Relaxed structures: Ge0.875Sn0.125/Si0.34375Ge0.65625 on Ge0.9Sn0.1(001)

Each layer is strained to the substrate's lattice, and an alloy is one quasirandom cell.

Bulk Si0.34375Ge0.65625, strained in its (001) plane (21 Ge and 11 Si atoms), relaxed in r2SCAN+rVV10:
32
Lattice="8.1162 0 0 0 8.1162 0 0 0 10.8884" pbc="T T T"
Ge 4.09 4.073 0.704
Ge 8.085 4.077 0.698
Ge 0.003 8.099 0.674
Ge 4.054 8.102 0.68
Ge 2.025 4.087 2.077
Si 6.092 4.087 2.076
Ge 2.021 8.088 2.07
Ge 6.095 8.088 2.069
Ge 6.119 2.057 3.428
Si 2.025 6.095 3.426
Si 6.092 6.061 3.404
Ge 1.998 2.021 3.451
Ge 4.062 6.11 4.745
Ge 4.063 2.006 4.806
Si 8.112 2.033 4.826
Ge 8.113 6.083 4.768
Si 8.087 0.01 6.119
Si 0.026 4.047 6.126
Ge 4.031 4.074 6.148
Si 4.088 8.099 6.138
Si 1.998 4.085 7.475
Ge 6.119 4.084 7.474
Ge 2.025 8.089 7.451
Si 6.091 8.088 7.451
Ge 6.09 1.997 8.808
Ge 2.024 2.056 8.815
Si 2.02 6.061 8.805
Si 6.095 6.116 8.799
Ge 4.062 6.083 10.142
Ge 8.111 6.087 10.148
Ge 4.062 2.034 10.205
Ge 8.111 2.03 10.211

A superlattice of the two layers (76 Ge, 15 Si and 5 Sn atoms), relaxed in r2SCAN:
96
Lattice="8.1162 0 0 0 8.1162 0 0 0 33.6936" pbc="T T T"
Ge 8.099 4.062 0.721
Ge 8.105 8.105 0.726
Ge 4.076 4.063 0.782
Ge 4.072 8.104 0.785
Ge 2.008 4.081 2.111
Ge 2.009 8.086 2.145
Ge 6.111 4.069 2.185
Ge 6.111 8.097 2.183
Ge 1.945 2.047 3.459
Ge 6.18 2.024 3.56
Ge 2.032 6.058 3.576
Ge 6.089 6.083 3.627
Ge 0.054 2.044 4.991
Sn 4.014 2.04 4.999
Ge 0.026 6.067 4.997
Ge 4.037 6.059 5.039
Ge 0.028 4.066 6.441
Ge 0.107 8.106 6.357
Ge 3.939 8.035 6.471
Ge 4.043 4.119 6.555
Sn 6.116 0.053 7.856
Ge 6.127 4.027 7.869
Ge 2 4.09 7.947
Ge 1.986 8.079 7.936
Ge 1.947 2.027 9.302
Ge 6.184 2.127 9.378
Ge 2.007 6.086 9.423
Sn 6.091 6.014 9.514
Sn 4.043 2.049 10.848
Ge 0.03 2.053 10.844
Ge 0.109 6.078 10.945
Ge 3.938 6.075 10.962
Ge 0.026 0.008 12.284
Ge 0.05 4.061 12.315
Ge 4.009 4.121 12.419
Ge 4.033 8.059 12.389
Ge 6.119 4.092 13.711
Ge 6.12 8.087 13.714
Ge 1.995 0.001 13.776
Ge 1.995 4.063 13.809
Ge 6.17 2.033 15.07
Ge 1.943 2.028 15.16
Ge 2.007 6.092 15.211
Ge 6.109 6.087 15.174
Sn 4.082 2.035 16.612
Ge 8.089 2.037 16.595
Ge 4.069 6.088 16.597
Ge 8.104 6.086 16.61
Ge 8.081 4.067 18.027
Ge 8.101 8.114 17.994
Ge 4.093 4.154 18.107
Ge 4.07 8.026 18.087
Ge 2.009 4.097 19.442
Si 6.106 4.102 19.445
Ge 2 8.079 19.422
Ge 6.114 8.075 19.451
Ge 1.998 2.019 20.807
Ge 6.119 2.061 20.791
Si 2 6.098 20.8
Si 6.119 6.059 20.793
Ge 4.06 6.111 22.103
Ge 4.062 2.005 22.169
Si 8.113 2.033 22.191
Ge 0 6.083 22.168
Si 8.088 0.017 23.497
Si 0.028 4.04 23.506
Ge 4.028 4.074 23.514
Si 4.087 8.098 23.504
Si 1.999 4.082 24.85
Ge 6.117 4.081 24.848
Ge 2.027 8.091 24.825
Si 6.09 8.089 24.822
Ge 6.089 1.994 26.186
Ge 2.026 2.056 26.192
Si 2.019 6.061 26.177
Si 6.095 6.116 26.172
Ge 4.06 6.081 27.516
Ge 8.113 6.089 27.527
Ge 4.06 2.033 27.58
Ge 8.113 2.026 27.592
Ge 4.049 8.103 28.941
Ge 4.092 4.069 28.967
Ge 8.083 4.077 28.966
Ge 0.009 8.096 28.954
Ge 2.029 4.084 30.343
Si 6.088 4.084 30.344
Ge 6.084 8.085 30.331
Ge 2.031 8.084 30.358
Ge 2.003 2.03 31.735
Ge 6.114 2.05 31.697
Si 2.038 6.08 31.708
Si 6.079 6.062 31.666
Ge 4.073 6.08 33.049
Ge 8.103 6.082 33.001
Ge 4.07 2.029 33.095
Si 8.104 2.028 33.089
